Relaxed structures from a DFT study of H at the (10-13)[1-210] symmetric tilt grain boundary in hcp Ru

They can include metastable forms and reference structures, such as a clean host or a free molecule. Learned potentials proposed many of the starting structures, and made any amorphous part.

A slab (HRu132), relaxed in r2SCAN with the first 18 atoms held:
133
Lattice="8.1123 0 0 4.0562 8.2173 0 0 0 38.53" pbc="T T F"
Ru 3.381 5.483 18.54
Ru 6.085 5.483 18.54
Ru 8.789 5.483 18.54
Ru 2.029 1.065 18.611
Ru 4.733 1.065 18.611
Ru 7.437 1.065 18.611
Ru 2.029 3.547 19.868
Ru 4.733 3.547 19.868
Ru 7.437 3.547 19.868
Ru 4.733 7.319 19.875
Ru 7.437 7.319 19.875
Ru 10.141 7.319 19.875
Ru 2.029 1.07 21.126
Ru 4.733 1.07 21.126
Ru 7.437 1.07 21.126
Ru 3.381 5.483 21.204
Ru 6.085 5.483 21.204
Ru 8.789 5.483 21.204
Ru 2.035 0.898 6.493
Ru 4.739 0.898 6.493
Ru 7.443 0.898 6.493
Ru 4.736 4.681 6.702
Ru 7.441 4.681 6.702
Ru 10.145 4.681 6.702
Ru 4.737 7.174 7.527
Ru 7.441 7.174 7.527
Ru 10.145 7.174 7.527
Ru 3.386 2.724 7.715
Ru 6.09 2.724 7.715
Ru 8.794 2.724 7.715
Ru 3.385 5.126 8.794
Ru 6.089 5.126 8.794
Ru 8.793 5.126 8.794
Ru 2.033 0.655 8.986
Ru 4.737 0.655 8.986
Ru 7.441 0.655 8.986
Ru 2.032 3.122 9.994
Ru 4.736 3.122 9.994
Ru 7.44 3.122 9.994
Ru 4.736 6.901 10.19
Ru 7.441 6.901 10.19
Ru 10.145 6.9 10.19
Ru 0.68 1.121 11.207
Ru 3.384 1.121 11.207
Ru 6.088 1.121 11.207
Ru 3.383 4.877 11.407
Ru 6.088 4.877 11.407
Ru 8.792 4.877 11.407
Ru 6.088 7.316 12.406
Ru 8.792 7.316 12.406
Ru 11.496 7.316 12.406
Ru 2.031 2.892 12.632
Ru 4.735 2.892 12.632
Ru 7.439 2.892 12.632
Ru 4.735 5.339 13.649
Ru 7.439 5.339 13.649
Ru 10.143 5.339 13.649
Ru 0.679 0.892 13.834
Ru 3.383 0.892 13.834
Ru 6.087 0.892 13.834
Ru 3.383 3.336 14.869
Ru 6.087 3.336 14.869
Ru 8.791 3.336 14.869
Ru 6.086 7.104 15.046
Ru 8.79 7.104 15.046
Ru 11.494 7.104 15.046
Ru 2.03 1.337 16.025
Ru 4.734 1.338 16.025
Ru 7.439 1.338 16.025
Ru 4.733 5.096 16.297
Ru 7.438 5.096 16.297
Ru 10.142 5.095 16.297
Ru 10.142 7.536 17.25
Ru 4.734 7.536 17.25
Ru 7.438 7.536 17.25
Ru 3.38 3.082 17.549
Ru 6.084 3.081 17.549
Ru 8.789 3.082 17.55
Ru 3.38 3.079 22.199
Ru 6.084 3.079 22.2
Ru 8.787 3.079 22.198
Ru 4.733 7.539 22.492
Ru 7.437 7.539 22.492
Ru 10.142 7.539 22.492
Ru 4.734 5.105 23.445
Ru 7.437 5.106 23.445
Ru 10.141 5.105 23.444
Ru 2.029 1.349 23.709
Ru 4.734 1.346 23.712
Ru 7.438 1.346 23.712
Ru 6.086 7.111 24.688
Ru 8.79 7.111 24.685
Ru 11.494 7.111 24.685
Ru 3.383 3.347 24.868
Ru 6.086 3.346 24.869
Ru 8.79 3.347 24.868
Ru 0.677 0.89 25.909
Ru 3.381 0.89 25.909
Ru 6.085 0.887 25.91
Ru 4.735 5.325 26.105
Ru 7.437 5.325 26.105
Ru 10.142 5.326 26.105
Ru 2.03 2.884 27.115
Ru 4.734 2.882 27.115
Ru 7.438 2.883 27.115
Ru 6.087 7.332 27.326
Ru 8.788 7.331 27.327
Ru 11.498 7.331 27.327
Ru 3.381 4.897 28.331
Ru 6.086 4.897 28.345
Ru 8.792 4.897 28.332
Ru 0.679 1.119 28.541
Ru 3.382 1.119 28.541
Ru 6.086 1.123 28.538
Ru 4.735 6.879 29.54
Ru 7.439 6.879 29.541
Ru 10.143 6.875 29.534
Ru 2.031 3.13 29.728
Ru 4.736 3.13 29.73
Ru 7.439 3.13 29.73
Ru 2.032 0.727 30.8
Ru 4.733 0.727 30.804
Ru 7.444 0.727 30.804
Ru 3.382 5.181 30.991
Ru 6.086 5.16 30.978
Ru 8.791 5.181 30.991
Ru 3.384 2.69 31.822
Ru 6.088 2.671 31.826
Ru 8.79 2.69 31.822
Ru 10.145 7.117 32.024
Ru 4.696 7.111 32.069
Ru 7.481 7.112 32.07
H 6.089 6.948 33.172

A slab (HRu132), relaxed in r2SCAN with the first 18 atoms held:
133
Lattice="8.1123 0 0 4.0562 8.2173 0 0 0 38.53" pbc="T T F"
Ru 3.381 5.483 18.54
Ru 6.085 5.483 18.54
Ru 8.789 5.483 18.54
Ru 2.029 1.065 18.611
Ru 4.733 1.065 18.611
Ru 7.437 1.065 18.611
Ru 2.029 3.547 19.868
Ru 4.733 3.547 19.868
Ru 7.437 3.547 19.868
Ru 4.733 7.319 19.875
Ru 7.437 7.319 19.875
Ru 10.141 7.319 19.875
Ru 2.029 1.07 21.126
Ru 4.733 1.07 21.126
Ru 7.437 1.07 21.126
Ru 3.381 5.483 21.204
Ru 6.085 5.483 21.204
Ru 8.789 5.483 21.204
H 6.086 5.029 5.518
Ru 2.032 0.889 6.49
Ru 4.733 0.886 6.492
Ru 7.443 0.887 6.492
Ru 4.747 4.651 6.667
Ru 7.422 4.65 6.668
Ru 10.143 4.668 6.709
Ru 4.729 7.173 7.54
Ru 7.443 7.172 7.541
Ru 10.142 7.158 7.535
Ru 3.385 2.713 7.719
Ru 6.087 2.705 7.726
Ru 8.789 2.714 7.717
Ru 3.377 5.122 8.798
Ru 6.086 5.111 8.772
Ru 8.796 5.122 8.797
Ru 2.03 0.642 8.983
Ru 4.734 0.647 8.984
Ru 7.438 0.647 8.984
Ru 2.029 3.112 9.99
Ru 4.731 3.118 9.992
Ru 7.439 3.117 9.992
Ru 4.733 6.89 10.188
Ru 7.439 6.889 10.188
Ru 10.142 6.903 10.201
Ru 0.679 1.115 11.207
Ru 3.381 1.114 11.207
Ru 6.086 1.115 11.209
Ru 3.381 4.871 11.407
Ru 6.085 4.869 11.401
Ru 8.789 4.871 11.407
Ru 6.086 7.31 12.403
Ru 8.789 7.311 12.408
Ru 11.495 7.311 12.408
Ru 2.028 2.886 12.632
Ru 4.733 2.886 12.631
Ru 7.437 2.886 12.63
Ru 4.734 5.333 13.647
Ru 7.438 5.333 13.647
Ru 10.142 5.333 13.649
Ru 0.678 0.886 13.834
Ru 3.381 0.886 13.835
Ru 6.085 0.887 13.836
Ru 3.382 3.332 14.869
Ru 6.086 3.332 14.868
Ru 8.789 3.332 14.869
Ru 6.084 7.1 15.047
Ru 8.788 7.1 15.046
Ru 11.493 7.1 15.047
Ru 2.029 1.334 16.024
Ru 4.734 1.334 16.024
Ru 7.437 1.334 16.024
Ru 4.733 5.093 16.296
Ru 7.436 5.093 16.296
Ru 10.141 5.093 16.296
Ru 4.733 7.535 17.25
Ru 7.437 7.535 17.25
Ru 10.141 7.534 17.251
Ru 3.38 3.08 17.549
Ru 8.788 3.08 17.549
Ru 6.084 3.081 17.551
Ru 3.379 3.079 22.199
Ru 6.083 3.079 22.199
Ru 8.788 3.079 22.199
Ru 4.733 7.538 22.492
Ru 7.437 7.538 22.492
Ru 10.141 7.538 22.492
Ru 4.733 5.104 23.445
Ru 7.437 5.104 23.445
Ru 10.141 5.104 23.445
Ru 2.029 1.346 23.71
Ru 4.733 1.346 23.71
Ru 7.437 1.346 23.711
Ru 6.085 7.109 24.688
Ru 8.789 7.109 24.688
Ru 11.494 7.109 24.688
Ru 3.381 3.345 24.869
Ru 6.086 3.345 24.869
Ru 8.79 3.345 24.869
Ru 0.676 0.888 25.908
Ru 3.381 0.888 25.908
Ru 6.085 0.888 25.908
Ru 4.733 5.324 26.107
Ru 7.438 5.324 26.107
Ru 10.142 5.324 26.107
Ru 2.029 2.881 27.115
Ru 4.733 2.881 27.115
Ru 7.437 2.881 27.115
Ru 6.086 7.331 27.326
Ru 8.79 7.331 27.326
Ru 11.494 7.331 27.326
Ru 3.382 4.897 28.336
Ru 6.086 4.897 28.337
Ru 8.79 4.897 28.337
Ru 0.677 1.12 28.539
Ru 3.381 1.12 28.539
Ru 6.085 1.12 28.539
Ru 4.734 6.871 29.542
Ru 7.438 6.871 29.542
Ru 10.142 6.871 29.542
Ru 2.03 3.127 29.728
Ru 4.734 3.127 29.728
Ru 7.438 3.127 29.728
Ru 2.031 0.725 30.812
Ru 4.735 0.725 30.812
Ru 7.439 0.725 30.812
Ru 3.382 5.176 30.997
Ru 6.086 5.176 30.997
Ru 8.79 5.176 30.997
Ru 3.381 2.685 31.823
Ru 6.085 2.685 31.823
Ru 8.79 2.685 31.823
Ru 4.735 7.115 32.035
Ru 7.439 7.115 32.035
Ru 10.143 7.115 32.035

A slab (HRu132), relaxed in r2SCAN with the first 18 atoms held:
133
Lattice="8.1123 0 0 4.0562 8.2173 0 0 0 38.53" pbc="T T F"
Ru 3.381 5.483 18.54
Ru 6.085 5.483 18.54
Ru 8.789 5.483 18.54
Ru 2.029 1.065 18.611
Ru 4.733 1.065 18.611
Ru 7.437 1.065 18.611
Ru 2.029 3.547 19.868
Ru 4.733 3.547 19.868
Ru 7.437 3.547 19.868
Ru 4.733 7.319 19.875
Ru 7.437 7.319 19.875
Ru 10.141 7.319 19.875
Ru 2.029 1.07 21.126
Ru 4.733 1.07 21.126
Ru 7.437 1.07 21.126
Ru 3.381 5.483 21.204
Ru 6.085 5.483 21.204
Ru 8.789 5.483 21.204
H 7.437 6.272 5.913
Ru 2.022 0.921 6.486
Ru 4.749 0.919 6.487
Ru 7.442 0.902 6.493
Ru 4.72 4.67 6.701
Ru 7.439 4.672 6.709
Ru 10.159 4.672 6.701
Ru 4.726 7.177 7.538
Ru 7.441 7.185 7.48
Ru 10.154 7.178 7.538
Ru 3.385 2.736 7.717
Ru 6.087 2.715 7.715
Ru 8.794 2.716 7.715
Ru 3.384 5.13 8.799
Ru 6.089 5.122 8.792
Ru 8.791 5.122 8.792
Ru 2.032 0.652 8.983
Ru 4.735 0.652 8.983
Ru 7.44 0.651 8.983
Ru 2.031 3.119 9.994
Ru 4.735 3.119 9.995
Ru 7.439 3.12 9.995
Ru 4.737 6.899 10.193
Ru 7.44 6.903 10.188
Ru 10.142 6.899 10.193
Ru 0.68 1.121 11.208
Ru 3.383 1.117 11.203
Ru 6.086 1.12 11.208
Ru 3.382 4.876 11.408
Ru 6.088 4.876 11.405
Ru 8.789 4.876 11.405
Ru 6.09 7.315 12.405
Ru 8.789 7.315 12.405
Ru 11.495 7.314 12.406
Ru 2.03 2.891 12.632
Ru 4.734 2.891 12.632
Ru 7.438 2.89 12.632
Ru 4.735 5.338 13.649
Ru 7.439 5.336 13.649
Ru 10.143 5.338 13.649
Ru 0.679 0.889 13.834
Ru 3.382 0.892 13.835
Ru 6.086 0.89 13.834
Ru 3.382 3.335 14.868
Ru 6.087 3.335 14.869
Ru 8.789 3.335 14.87
Ru 6.085 7.103 15.046
Ru 8.789 7.103 15.046
Ru 11.493 7.103 15.047
Ru 2.03 1.337 16.025
Ru 4.734 1.337 16.025
Ru 7.438 1.336 16.024
Ru 4.733 5.095 16.297
Ru 7.437 5.095 16.297
Ru 10.141 5.095 16.297
Ru 4.733 7.536 17.25
Ru 7.438 7.536 17.25
Ru 10.142 7.536 17.25
Ru 3.38 3.082 17.549
Ru 6.084 3.081 17.549
Ru 8.788 3.081 17.549
Ru 3.38 3.079 22.199
Ru 6.084 3.079 22.199
Ru 8.788 3.079 22.199
Ru 4.733 7.539 22.492
Ru 7.437 7.539 22.493
Ru 10.141 7.539 22.493
Ru 4.733 5.104 23.445
Ru 7.437 5.104 23.445
Ru 10.141 5.104 23.445
Ru 2.029 1.347 23.711
Ru 4.733 1.346 23.711
Ru 7.437 1.347 23.711
Ru 6.086 7.11 24.688
Ru 8.79 7.11 24.688
Ru 11.494 7.11 24.688
Ru 3.382 3.346 24.87
Ru 6.086 3.346 24.869
Ru 8.79 3.346 24.869
Ru 0.677 0.89 25.909
Ru 3.381 0.89 25.909
Ru 6.085 0.89 25.909
Ru 4.734 5.325 26.107
Ru 7.438 5.325 26.107
Ru 10.142 5.325 26.107
Ru 2.029 2.883 27.115
Ru 4.733 2.883 27.115
Ru 7.438 2.883 27.115
Ru 6.086 7.333 27.327
Ru 8.79 7.333 27.327
Ru 11.494 7.333 27.327
Ru 3.382 4.898 28.337
Ru 6.086 4.898 28.337
Ru 8.79 4.898 28.337
Ru 0.677 1.121 28.54
Ru 3.381 1.121 28.54
Ru 6.086 1.121 28.54
Ru 4.734 6.873 29.543
Ru 7.438 6.873 29.543
Ru 10.142 6.873 29.543
Ru 2.03 3.129 29.729
Ru 4.734 3.129 29.729
Ru 7.438 3.129 29.728
Ru 2.031 0.727 30.813
Ru 4.735 0.727 30.813
Ru 7.44 0.727 30.813
Ru 3.382 5.177 30.998
Ru 6.086 5.177 30.998
Ru 8.79 5.177 30.998
Ru 3.382 2.686 31.824
Ru 6.086 2.686 31.824
Ru 8.79 2.686 31.824
Ru 4.736 7.117 32.036
Ru 7.44 7.117 32.036
Ru 10.144 7.117 32.036
